Relaxed structures from a DFT study of interstitial O in a stack of amorphous ZrO2 between Pt(111) electrodes

They can include metastable forms and reference structures, such as a clean host or a free molecule. Learned potentials proposed many of the starting structures, and made any amorphous part.

A periodic cell (O91Pt75Zr45), relaxed in r2SCAN:
211
Lattice="10.0476 0 0 0.3865 10.0402 0 0.5247 0.1948 28.5587" pbc="T T T"
Pt 5.502 2.565 0.044
Pt 8.236 3.241 0.049
Pt 0.839 3.871 0.033
Pt 6.253 5.256 0.024
Pt 4.364 7.211 0.03
Pt 3.564 4.559 0.068
Pt 8.996 5.861 0.129
Pt 5.153 9.923 0.118
Pt 7.036 7.918 0.21
Pt 8.998 0.044 2.136
Pt 1.725 0.741 2.116
Pt 1.304 8.084 2.06
Pt 4.353 1.452 2.319
Pt 7.095 2.09 2.327
Pt 9.788 2.716 2.342
Pt 2.433 3.424 2.333
Pt 5.163 4.128 2.331
Pt 3.182 6.111 2.324
Pt 7.851 4.765 2.399
Pt 0.536 5.434 2.398
Pt 5.91 6.786 2.407
Pt 8.657 7.436 2.406
Pt 3.991 8.79 2.356
Pt 6.713 9.503 2.382
Pt 0.919 9.628 4.242
Pt 3.211 0.287 4.612
Pt 5.969 0.974 4.591
Pt 8.667 1.605 4.58
Pt 1.291 2.284 4.553
Pt 3.983 2.981 4.566
Pt 6.708 3.63 4.607
Pt 9.422 4.313 4.63
Pt 2.062 5.02 4.65
Pt 4.759 5.665 4.587
Pt 2.805 7.689 4.566
Pt 5.551 8.349 4.611
Pt 8.295 9.004 4.627
Pt 7.502 6.319 4.668
Pt 10.173 7.021 4.694
O 0.887 9.659 6.284
Pt 2.824 1.844 6.831
Pt 5.535 2.535 6.825
Pt 4.435 7.192 6.83
Pt 5.258 9.927 6.843
Pt 7.553 0.56 6.923
Pt 10.15 1.459 6.923
Pt 8.211 3.264 6.894
Pt 0.932 3.958 6.884
Pt 3.617 4.54 6.877
Pt 6.295 5.178 6.865
Pt 1.696 6.602 6.941
Pt 7.047 7.867 6.872
Pt 9 5.824 7.011
Pt 2.657 9.174 7.037
Pt 9.605 8.409 7.161
Pt 4.387 1.452 9.146
Pt 5.947 6.768 9.135
Pt 9.761 2.815 9.242
Pt 2.484 3.387 9.172
Pt 5.164 4.07 9.205
Pt 0.547 5.403 9.226
Pt 3.306 6.19 9.164
Pt 4.1 8.875 9.225
Pt 6.716 9.481 9.186
Pt 8.989 0.172 9.289
Pt 1.686 0.812 9.299
Pt 7.034 2.105 9.268
Pt 7.797 4.704 9.259
Pt 1.299 8.143 9.285
Pt 8.543 7.392 9.387
O 0.994 5.151 11.206
O 9.286 0.409 11.345
O 3.587 6.541 11.267
O 0.92 7.947 11.288
O 8.127 6.939 11.456
Zr 2.922 4.556 11.714
Zr 5.777 6.431 11.761
O 3.768 10.091 11.866
Zr 9.156 4.981 11.998
Zr 1.205 1.446 12.081
Zr 2.79 8.318 12.099
Zr 7.827 1.743 12.236
O 9.802 2.852 12.157
O 7.317 9.736 12.217
O 4.925 4.662 12.301
Zr 9.192 8.614 12.272
O 7.513 3.81 12.368
O 2.725 2.717 12.583
O 5.055 7.989 12.915
O 1.412 9.732 13.011
Zr 5.041 0.182 13.062
O 5.858 2.005 13.087
O 9.743 5.944 13.544
O 6.666 6.032 13.512
O 2.383 5.039 13.623
Zr 6.119 3.999 13.949
O 2.436 7.695 13.947
O 8.347 1.235 14.054
O 9.309 8.516 14.206
O 1.149 1.719 14.421
O 3.546 0.265 14.608
Zr 2.468 3.261 14.674
Zr 1.17 6.27 14.903
Zr 5.694 7.334 14.881
O 6.319 9.46 14.942
O 4.486 3.324 15.061
Zr 1.969 9.635 15.051
O 7.842 3.849 15.196
O 0.652 4.039 15.358
Zr 9.34 2.367 15.465
O 5.635 5.429 15.723
O 7.428 7.327 15.846
Zr 8.324 9.321 15.784
O 9.922 0.305 16.024
O 1.424 7.945 16.157
O 2.566 5.514 16.317
O 4.382 7.931 16.314
Zr 4.932 10.041 16.512
Zr 7.64 5.425 16.622
O 9.636 5.832 16.828
O 7.735 1.155 16.859
O 2.632 3.047 16.863
O 2.6 0.155 17.099
Zr 4.554 4.117 17.061
O 4.865 1.755 17.44
O 9.818 2.635 17.448
Zr 1.016 4.376 17.519
O 6.518 3.895 17.599
Zr 2.75 7.39 17.635
O 8.99 8.671 17.558
O 6.188 9.213 17.913
Zr 9.661 0.44 18.114
O 4.361 5.878 18.285
O 1.468 6.179 18.523
O 7.574 6.391 18.482
Zr 2.823 1.825 18.626
Zr 6.713 1.961 18.585
Zr 9.696 7.178 18.804
O 1.109 8.681 18.784
Zr 5.685 7.653 19.043
O 4.327 3.292 19.209
O 1.756 3.534 19.212
O 1.112 1.001 19.32
O 3.733 8.162 19.294
O 8.232 0.643 19.508
O 9.647 5.149 19.709
O 7.486 3.207 19.971
O 3.375 0.739 20.315
O 5.882 1.145 20.253
Zr 4.204 4.979 20.281
Zr 7.696 5.059 20.264
O 5.921 5.972 20.312
O 8.669 7.959 20.535
Zr 2.145 9.339 20.515
O 6.052 8.539 20.902
Zr 0.951 4.117 21.044
O 2.459 5.472 21.006
Zr 7.619 9.835 21.097
O 1.063 7.626 21.27
Zr 4.457 1.765 21.677
O 2.272 2.736 21.763
O 0.661 0.251 21.915
O 4.952 3.739 21.874
O 3.347 8.681 22.139
O 8.167 5.572 22.165
O 4.441 6.403 22.174
O 9.759 3.058 22.321
Zr 9.418 7.303 22.436
O 6.016 0.65 22.676
O 10.623 5.48 22.698
Zr 2.391 6.734 22.693
Zr 5.164 8.28 22.758
O 8.186 8.92 23.022
Zr 1.154 1.648 23.107
O 3.379 1.337 23.479
Zr 5.127 5.015 23.533
Zr 9.035 4.33 23.776
O 2.999 4.943 23.791
O 1.004 7.863 23.844
O 6.906 4.024 24.014
O 6.027 6.809 24.076
O 8.952 1.253 24.177
O 9.031 6.249 24.537
O 3.596 7.52 24.519
Zr 7.122 0.214 24.589
O 5.437 9.352 24.583
O 0.895 3.321 24.82
O 1.431 0.532 25.103
O 5.742 1.743 25.336
Zr 3.781 0.911 25.354
O 4.742 4.568 25.537
Zr 1.901 8.394 25.505
Zr 2.575 4.425 25.651
O 8.604 3.583 25.829
Zr 5.332 7.627 25.814
O 7.309 8.486 25.843
Zr 9.784 1.814 25.922
Zr 6.54 3.567 25.996
O 2.076 6.305 26.35
Zr 8.583 7 26.251
O 3.171 2.546 26.383
O 10.108 8.409 26.433
O 3.705 9.173 26.442
O 8.028 0.877 26.46
O 6.821 5.828 26.525
Pt 3.323 2.13 28.43
Pt 2.16 6.668 28.425
Pt 10.3 8.76 28.449
Pt 3.044 9.436 28.401
Pt 7.933 0.759 28.492
Pt 0.63 1.433 28.475

A periodic cell (O91Pt75Zr45), relaxed in r2SCAN:
211
Lattice="10.0476 0 0 0.3865 10.0402 0 0.5247 0.1948 28.5587" pbc="T T T"
Pt 5.503 2.543 0.016
Pt 8.215 3.187 0.023
Pt 3.56 4.528 0.041
Pt 6.247 5.233 0.011
Pt 4.351 7.18 0.015
Pt 5.125 9.897 0.028
Pt 8.978 5.806 0.088
Pt 7.021 7.888 0.201
Pt 1.68 0.715 2.151
Pt 4.304 1.465 2.246
Pt 1.265 8.076 2.168
Pt 9.364 10.041 2.245
Pt 7.073 2.088 2.314
Pt 9.77 2.656 2.309
Pt 2.437 3.404 2.279
Pt 5.158 4.124 2.321
Pt 0.541 5.323 2.302
Pt 3.176 6.091 2.308
Pt 3.934 8.777 2.308
Pt 6.591 9.534 2.285
Pt 7.836 4.732 2.376
Pt 5.888 6.771 2.399
Pt 8.637 7.377 2.372
Pt 8.012 9.044 4.449
Pt 1.339 2.328 4.526
Pt 10.224 6.737 4.548
Pt 2.741 7.671 4.543
Pt 1.067 9.817 4.525
Pt 3.241 0.345 4.556
Pt 5.867 1.023 4.552
Pt 8.619 1.554 4.577
Pt 4.018 3.008 4.566
Pt 6.711 3.635 4.628
Pt 9.41 4.191 4.577
Pt 2.111 4.924 4.618
Pt 4.765 5.674 4.611
Pt 7.5 6.302 4.639
Pt 5.421 8.341 4.564
O 9.774 8.544 5.25
Pt 2.815 1.818 6.826
Pt 5.558 2.538 6.846
Pt 0.943 3.847 6.845
Pt 4.35 7.262 6.811
Pt 7.074 7.944 6.789
Pt 5.161 9.931 6.801
Pt 7.506 0.549 6.913
Pt 10.185 1.136 6.879
Pt 8.277 3.175 6.859
Pt 3.652 4.555 6.887
Pt 6.356 5.225 6.858
Pt 9.081 5.854 6.933
Pt 1.683 6.554 6.928
Pt 2.342 9.199 6.971
Pt 9.612 8.47 7.343
Pt 4.43 1.466 9.137
Pt 9.806 2.762 9.114
Pt 2.54 3.411 9.148
Pt 3.325 6.213 9.149
Pt 5.993 6.83 9.081
Pt 4.047 8.892 9.105
Pt 6.709 9.495 9.141
Pt 5.235 4.109 9.176
Pt 7.886 4.747 9.185
Pt 0.565 5.412 9.181
Pt 1.725 0.85 9.328
Pt 7.095 2.125 9.272
Pt 9.035 0.158 9.399
Pt 1.34 8.213 9.392
Pt 8.599 7.469 9.498
O 0.983 5.079 11.158
O 3.616 6.562 11.244
O 9.315 0.398 11.443
O 0.96 7.9 11.386
O 8.062 6.885 11.507
Zr 2.93 4.587 11.707
Zr 5.805 6.429 11.749
O 3.849 10.101 11.862
Zr 9.166 4.941 11.997
Zr 1.223 1.478 12.111
Zr 2.859 8.341 12.133
Zr 7.854 1.72 12.299
O 9.796 2.845 12.293
O 7.504 3.798 12.343
O 4.942 4.657 12.265
Zr 9.204 8.544 12.299
O 7.353 9.706 12.276
O 2.738 2.755 12.594
O 5.073 7.981 12.924
O 1.522 9.772 13.027
Zr 5.075 0.173 13.087
O 5.885 1.998 13.117
O 6.638 6.022 13.531
O 9.745 5.979 13.5
O 2.37 5.092 13.598
Zr 6.119 4.001 13.941
O 2.485 7.719 13.985
O 8.338 1.189 14.132
O 9.437 8.507 14.235
O 1.191 1.745 14.457
O 3.589 0.215 14.634
Zr 2.465 3.329 14.679
Zr 1.151 6.329 14.893
Zr 5.702 7.337 14.903
O 4.482 3.356 15.049
O 6.349 9.458 14.979
Zr 1.999 9.665 15.069
O 7.841 3.85 15.183
O 0.636 4.076 15.348
Zr 9.36 2.385 15.474
O 5.648 5.437 15.752
O 7.463 7.33 15.809
Zr 8.368 9.346 15.756
O 9.954 0.336 16.051
O 1.45 7.98 16.175
O 2.537 5.546 16.286
O 4.486 7.916 16.444
Zr 4.972 10.052 16.548
Zr 7.654 5.429 16.614
O 9.642 5.869 16.82
O 7.755 1.161 16.886
O 2.637 3.077 16.865
O 2.637 0.17 17.116
Zr 4.587 4.101 17.069
O 4.887 1.801 17.409
O 9.818 2.675 17.45
Zr 1.021 4.404 17.513
O 8.988 8.687 17.543
O 6.548 3.905 17.622
Zr 2.749 7.385 17.64
O 6.197 9.298 18.013
Zr 9.649 0.455 18.127
O 4.319 5.835 18.286
O 1.459 6.194 18.531
O 7.559 6.413 18.461
Zr 2.818 1.839 18.626
Zr 6.714 1.956 18.605
Zr 9.683 7.193 18.796
O 1.093 8.699 18.794
Zr 5.664 7.653 19.01
O 4.341 3.264 19.235
O 1.77 3.561 19.207
O 1.107 1.024 19.321
O 3.716 8.139 19.312
O 8.229 0.642 19.529
O 9.631 5.151 19.688
O 7.492 3.202 19.989
Zr 7.678 5.062 20.244
O 3.37 0.732 20.305
O 5.879 1.156 20.276
Zr 4.182 4.972 20.28
O 5.898 5.97 20.284
O 8.658 7.949 20.529
Zr 2.136 9.346 20.517
O 6.037 8.52 20.889
Zr 0.932 4.12 21.031
O 2.44 5.471 21.011
Zr 7.596 9.815 21.093
O 1.054 7.631 21.274
Zr 4.438 1.764 21.673
O 2.258 2.734 21.751
O 0.653 0.253 21.916
O 4.936 3.738 21.88
O 8.151 5.564 22.145
O 3.334 8.689 22.147
O 4.427 6.404 22.165
O 9.749 3.053 22.313
Zr 9.404 7.294 22.429
O 5.969 0.599 22.675
O 10.604 5.476 22.688
Zr 2.377 6.736 22.692
Zr 5.154 8.289 22.75
O 8.179 8.916 23.016
Zr 1.143 1.655 23.103
O 3.359 1.345 23.484
Zr 5.104 5.018 23.527
Zr 9.015 4.321 23.762
O 2.977 4.946 23.792
O 0.984 7.854 23.85
O 6.886 4.025 24.003
O 6.01 6.81 24.069
O 8.928 1.259 24.182
O 9.011 6.239 24.521
O 3.576 7.511 24.521
Zr 7.108 0.201 24.589
O 5.414 9.345 24.595
O 0.88 3.319 24.813
O 1.406 0.527 25.103
O 5.736 1.733 25.332
Zr 3.766 0.901 25.354
O 4.721 4.56 25.534
Zr 1.877 8.394 25.508
Zr 2.558 4.42 25.652
O 8.586 3.57 25.816
Zr 5.309 7.621 25.807
O 7.302 8.478 25.827
Zr 9.778 1.808 25.923
Zr 6.525 3.567 25.98
Zr 8.573 6.995 26.236
O 3.137 2.531 26.374
O 2.078 6.311 26.367
O 3.67 9.165 26.447
O 8.043 0.838 26.461
O 6.81 5.819 26.515
O 10.109 8.383 26.474
Pt 3.322 2.104 28.417
Pt 2.148 6.612 28.429
Pt 3.016 9.396 28.43
Pt 7.915 0.713 28.478
Pt 0.6 1.349 28.503
Pt 1.334 3.996 28.528
Pt 10.288 8.698 28.517

A periodic cell (O91Pt75Zr45), relaxed in r2SCAN:
211
Lattice="10.0476 0 0 0.3865 10.0402 0 0.5247 0.1948 28.5587" pbc="T T T"
Pt 6.311 5.238 0.026
Pt 4.426 7.214 0.04
Pt 5.537 2.527 0.057
Pt 3.626 4.551 0.076
Pt 9.06 5.86 0.121
Pt 7.086 7.918 0.24
Pt 5.2 9.912 0.159
Pt 1.748 0.729 2.206
Pt 1.381 8.121 2.194
Pt 9.087 0.052 2.254
Pt 7.209 2.124 2.268
Pt 9.886 2.757 2.291
Pt 2.511 3.427 2.341
Pt 5.224 4.07 2.343
Pt 7.937 4.757 2.346
Pt 3.282 6.113 2.34
Pt 4.407 1.421 2.378
Pt 0.639 5.463 2.362
Pt 5.982 6.719 2.396
Pt 8.716 7.441 2.409
Pt 4.086 8.796 2.407
Pt 6.781 9.523 2.419
Pt 8.789 1.682 4.533
Pt 6.164 1.133 4.565
Pt 1.353 2.34 4.56
Pt 4.063 2.952 4.611
Pt 6.832 3.698 4.608
Pt 9.528 4.355 4.585
Pt 2.141 5.011 4.648
Pt 4.827 5.589 4.608
Pt 7.631 6.276 4.644
Pt 2.876 7.684 4.576
Pt 5.671 8.138 4.624
Pt 8.336 9.031 4.633
Pt 0.926 9.669 4.578
Pt 3.1 0.324 4.656
Pt 10.269 7.038 4.667
O 5.269 9.905 5.453
Pt 4.401 7.235 6.831
Pt 7.669 0.65 6.877
Pt 0.246 1.221 6.852
Pt 2.934 1.804 6.892
Pt 5.622 2.533 6.882
Pt 8.302 3.259 6.856
Pt 0.963 3.888 6.855
Pt 3.651 4.511 6.89
Pt 6.334 5.231 6.88
Pt 1.729 6.586 6.924
Pt 7.173 7.832 6.867
Pt 2.426 9.221 6.938
Pt 9.11 5.879 6.981
Pt 9.756 8.58 7.021
Pt 5.72 9.848 7.586
Pt 9.729 2.792 9.121
Pt 5.905 6.901 9.118
Pt 2.437 3.418 9.155
Pt 5.139 4.13 9.209
Pt 7.786 4.752 9.202
Pt 0.505 5.405 9.206
Pt 3.257 6.216 9.15
Pt 1.195 8.171 9.246
Pt 3.886 8.895 9.176
Pt 8.92 0.182 9.265
Pt 1.641 0.845 9.302
Pt 4.299 1.537 9.336
Pt 7.021 2.153 9.313
Pt 8.479 7.459 9.339
Pt 6.533 9.641 9.96
O 0.971 5.125 11.193
O 9.248 0.439 11.332
O 3.539 6.527 11.267
O 0.881 7.911 11.259
O 8.155 6.955 11.413
Zr 2.889 4.521 11.7
Zr 5.716 6.442 11.723
O 3.15 0.093 11.97
Zr 9.143 4.995 11.99
Zr 2.712 8.284 12.098
O 7.226 9.727 12.062
Zr 1.121 1.39 12.164
Zr 7.784 1.793 12.192
O 9.762 2.862 12.189
O 4.893 4.657 12.278
Zr 9.208 8.631 12.264
O 7.477 3.842 12.355
O 2.668 2.699 12.582
O 4.998 8.025 12.871
Zr 4.928 0.206 13.02
O 5.812 2.001 13.059
O 1.219 9.634 13.062
O 9.75 5.967 13.533
O 6.615 6.059 13.476
O 2.385 5.009 13.633
Zr 6.076 4.013 13.934
O 8.284 1.231 14.007
O 2.42 7.668 13.955
O 9.085 8.503 14.18
O 1.103 1.676 14.397
O 3.492 0.328 14.606
Zr 2.451 3.213 14.66
Zr 5.639 7.343 14.846
Zr 1.17 6.216 14.904
O 6.249 9.466 14.889
O 4.463 3.302 15.063
Zr 1.935 9.594 15.077
O 7.809 3.853 15.177
O 0.636 4.006 15.343
Zr 9.279 2.341 15.434
O 5.583 5.43 15.684
Zr 8.232 9.304 15.807
O 7.342 7.321 15.876
O 9.859 0.263 15.991
O 1.37 7.901 16.154
O 4.28 7.956 16.23
O 2.572 5.476 16.338
Zr 4.881 10.043 16.484
Zr 7.589 5.422 16.621
O 7.684 1.159 16.834
O 9.596 5.786 16.827
O 2.599 3.018 16.859
Zr 4.49 4.142 17.049
O 2.541 0.139 17.082
O 9.79 2.592 17.418
O 4.818 1.714 17.483
Zr 0.981 4.341 17.51
O 6.459 3.889 17.56
Zr 2.73 7.388 17.643
O 8.963 8.657 17.568
O 6.173 9.159 17.825
Zr 9.646 0.418 18.097
O 4.373 5.927 18.283
O 1.448 6.155 18.505
O 7.564 6.372 18.493
Zr 2.799 1.82 18.633
Zr 6.69 1.973 18.569
Zr 9.679 7.161 18.8
O 1.099 8.656 18.785
Zr 5.683 7.667 19.052
O 4.269 3.342 19.178
O 1.688 3.5 19.214
O 1.092 0.97 19.313
O 3.73 8.195 19.278
O 8.215 0.648 19.487
O 9.64 5.169 19.75
O 7.464 3.236 19.934
O 5.871 1.159 20.245
O 3.358 0.761 20.331
Zr 4.215 4.997 20.296
Zr 7.695 5.075 20.297
O 5.925 5.997 20.328
O 8.667 7.959 20.545
Zr 2.135 9.337 20.524
O 6.05 8.562 20.908
O 2.465 5.486 21.004
Zr 0.957 4.127 21.06
Zr 7.62 9.851 21.101
O 1.066 7.638 21.296
Zr 4.457 1.771 21.693
O 2.282 2.754 21.786
O 0.674 0.267 21.929
O 4.964 3.747 21.872
O 3.357 8.684 22.131
O 8.17 5.581 22.199
O 4.447 6.403 22.191
O 9.766 3.072 22.337
Zr 9.424 7.31 22.454
O 6.04 0.683 22.677
O 10.633 5.491 22.715
Zr 2.397 6.741 22.716
Zr 5.166 8.282 22.774
O 8.201 8.94 23.026
Zr 1.161 1.659 23.129
O 3.393 1.345 23.5
Zr 5.141 5.016 23.55
Zr 9.052 4.335 23.808
O 3.012 4.964 23.823
O 1.018 7.869 23.875
O 6.924 4.026 24.041
O 6.035 6.809 24.089
O 8.982 1.282 24.198
O 3.618 7.559 24.512
Zr 7.152 0.229 24.603
O 9.053 6.25 24.568
O 5.465 9.365 24.584
O 0.915 3.333 24.842
O 1.448 0.54 25.128
Zr 3.812 0.915 25.376
O 5.779 1.742 25.371
Zr 1.928 8.407 25.532
O 4.756 4.565 25.553
Zr 2.599 4.43 25.692
Zr 5.355 7.645 25.829
O 7.33 8.496 25.844
O 8.621 3.576 25.873
Zr 9.825 1.811 25.957
Zr 6.556 3.589 26.029
Zr 8.608 7.022 26.278
O 3.195 2.539 26.412
O 2.171 6.342 26.384
O 8.097 0.826 26.474
O 6.844 5.833 26.528
O 10.16 8.395 26.499
O 3.737 9.184 26.47
Pt 7.991 0.738 28.499
Pt 0.677 1.399 28.527
Pt 3.349 2.122 28.465
Pt 8.812 3.428 28.528
Pt 2.223 6.657 28.459
Pt 10.359 8.747 28.538
Pt 3.09 9.424 28.469
Pt 1.421 4.065 28.552

A periodic cell (O91Pt75Zr45), relaxed in r2SCAN:
211
Lattice="10.0476 0 0 0.3865 10.0402 0 0.5247 0.1948 28.5587" pbc="T T T"
Pt 5.527 2.547 0.031
Pt 8.262 3.224 0.025
Pt 0.854 3.855 0.002
Pt 3.576 4.543 0.042
Pt 5.175 9.926 0.044
Pt 9.014 5.852 0.117
Pt 7.048 7.912 0.183
Pt 1.309 8.114 2.147
Pt 1.71 0.738 2.195
Pt 3.992 8.794 2.236
Pt 9.063 0.082 2.256
Pt 4.353 1.447 2.293
Pt 7.114 2.141 2.319
Pt 9.797 2.757 2.335
Pt 2.438 3.437 2.317
Pt 5.161 4.115 2.303
Pt 3.202 6.109 2.298
Pt 5.917 6.742 2.313
Pt 6.776 9.578 2.286
Pt 7.857 4.792 2.372
Pt 0.551 5.453 2.377
Pt 8.659 7.467 2.396
Pt 5.555 8.374 4.34
Pt 1.292 2.305 4.527
Pt 2.829 7.688 4.511
Pt 0.958 9.68 4.539
Pt 3.249 0.316 4.572
Pt 5.944 1.022 4.581
Pt 8.629 1.646 4.58
Pt 3.997 3.016 4.554
Pt 6.705 3.72 4.596
Pt 9.406 4.363 4.604
Pt 2.058 5.008 4.638
Pt 4.766 5.706 4.579
Pt 8.294 9.053 4.62
Pt 7.526 6.408 4.667
Pt 10.212 7.05 4.655
O 5.579 8.391 6.333
Pt 10.178 1.217 6.825
Pt 2.763 1.933 6.822
Pt 5.525 2.696 6.84
Pt 8.225 3.219 6.841
Pt 4.759 0.209 6.912
Pt 7.504 0.567 6.913
Pt 0.868 3.865 6.853
Pt 3.534 4.533 6.901
Pt 6.313 5.291 6.854
Pt 4.18 7.094 6.894
Pt 2.457 9.26 6.872
Pt 9.086 5.844 7.012
Pt 1.623 6.543 6.957
Pt 7.397 7.895 7.013
Pt 9.888 8.607 6.978
Pt 9.719 2.78 9.126
Pt 5.875 6.851 9.087
Pt 3.972 8.905 9.098
Pt 6.989 2.119 9.231
Pt 2.411 3.4 9.207
Pt 5.111 4.125 9.2
Pt 7.764 4.703 9.212
Pt 3.213 6.198 9.237
Pt 6.639 9.52 9.178
Pt 8.962 0.167 9.255
Pt 1.647 0.821 9.268
Pt 4.316 1.521 9.258
Pt 0.464 5.384 9.26
Pt 1.183 8.157 9.261
Pt 8.484 7.353 9.416
O 0.96 5.128 11.231
O 9.264 0.45 11.32
O 3.559 6.554 11.29
O 0.913 7.952 11.278
O 8.156 6.958 11.471
Zr 2.901 4.558 11.722
Zr 5.757 6.438 11.739
O 3.338 0.089 11.893
Zr 9.137 4.982 12.042
Zr 1.172 1.465 12.11
Zr 2.771 8.346 12.082
Zr 7.812 1.753 12.248
O 7.307 9.755 12.213
O 9.773 2.86 12.258
O 7.473 3.818 12.326
O 4.908 4.676 12.294
Zr 9.203 8.658 12.27
O 2.708 2.728 12.595
O 5.049 8.002 12.892
O 1.352 9.733 13.008
Zr 5.026 0.191 13.055
O 5.844 2.014 13.097
O 6.659 6.042 13.485
O 2.382 5.049 13.636
O 9.723 5.917 13.595
Zr 6.103 4.01 13.939
O 2.424 7.714 13.934
O 8.327 1.212 14.066
O 9.292 8.503 14.201
O 1.153 1.713 14.423
O 3.541 0.269 14.611
Zr 2.465 3.266 14.682
Zr 1.176 6.274 14.909
Zr 5.691 7.342 14.865
O 6.311 9.463 14.931
Zr 1.969 9.632 15.049
O 4.482 3.33 15.061
O 7.838 3.852 15.169
O 0.653 4.034 15.367
Zr 9.334 2.365 15.455
O 5.634 5.435 15.705
O 7.421 7.329 15.837
Zr 8.319 9.327 15.772
O 9.92 0.303 16.016
O 1.429 7.947 16.159
O 2.571 5.511 16.321
O 4.376 7.934 16.295
Zr 4.931 10.041 16.507
Zr 7.641 5.429 16.607
O 9.636 5.835 16.826
O 7.733 1.159 16.853
O 2.633 3.047 16.866
O 2.601 0.152 17.1
Zr 4.552 4.125 17.058
O 4.865 1.753 17.441
O 9.812 2.632 17.441
Zr 1.012 4.373 17.522
O 8.992 8.673 17.548
O 6.519 3.897 17.579
Zr 2.758 7.394 17.636
O 6.193 9.207 17.898
Zr 9.665 0.439 18.106
O 4.375 5.89 18.282
O 1.474 6.181 18.518
O 7.574 6.389 18.471
Zr 2.829 1.825 18.625
Zr 6.716 1.966 18.575
Zr 9.699 7.18 18.79
O 1.112 8.681 18.784
Zr 5.696 7.656 19.042
O 4.328 3.306 19.199
O 1.755 3.529 19.211
O 1.116 0.999 19.313
O 3.742 8.169 19.292
O 8.237 0.649 19.501
O 9.655 5.147 19.696
O 7.482 3.216 19.96
O 5.884 1.148 20.242
O 3.378 0.746 20.319
Zr 4.215 4.987 20.282
Zr 7.706 5.065 20.259
O 5.932 5.981 20.315
O 8.672 7.956 20.526
Zr 2.149 9.342 20.514
O 6.059 8.549 20.902
Zr 0.961 4.121 21.041
O 2.468 5.479 21.001
Zr 7.628 9.845 21.091
O 1.07 7.632 21.273
Zr 4.469 1.77 21.677
O 2.282 2.745 21.766
O 0.671 0.258 21.913
O 4.96 3.744 21.87
O 3.353 8.682 22.136
O 8.181 5.573 22.158
O 4.446 6.402 22.173
O 9.769 3.063 22.316
Zr 9.426 7.305 22.43
O 6.049 0.68 22.67
O 10.635 5.484 22.695
Zr 2.397 6.736 22.697
Zr 5.169 8.277 22.751
O 8.206 8.933 23.011
Zr 1.162 1.653 23.108
O 3.393 1.34 23.48
Zr 5.136 5.015 23.534
Zr 9.05 4.331 23.773
O 3.009 4.955 23.802
O 1.013 7.868 23.85
O 6.921 4.025 24.008
O 6.038 6.808 24.065
O 8.978 1.274 24.179
O 9.043 6.255 24.526
O 3.608 7.529 24.516
Zr 7.151 0.228 24.578
O 5.457 9.36 24.567
O 0.918 3.329 24.819
O 1.435 0.54 25.103
O 5.77 1.742 25.338
Zr 3.807 0.917 25.354
O 4.753 4.549 25.535
Zr 1.912 8.405 25.507
Zr 2.591 4.426 25.664
O 8.627 3.586 25.825
Zr 5.349 7.644 25.8
O 7.338 8.495 25.822
Zr 9.822 1.82 25.933
Zr 6.566 3.575 25.989
Zr 8.61 7.013 26.24
O 3.169 2.532 26.396
O 2.095 6.319 26.36
O 3.707 9.191 26.437
O 8.08 0.868 26.454
O 6.851 5.821 26.493
O 10.138 8.411 26.472
Pt 3.335 2.115 28.443
Pt 2.175 6.651 28.429
Pt 3.05 9.42 28.425
Pt 7.955 0.737 28.477
Pt 0.643 1.405 28.521
Pt 6.801 5.436 28.543
Pt 4.898 7.379 28.524
Pt 10.335 8.737 28.509
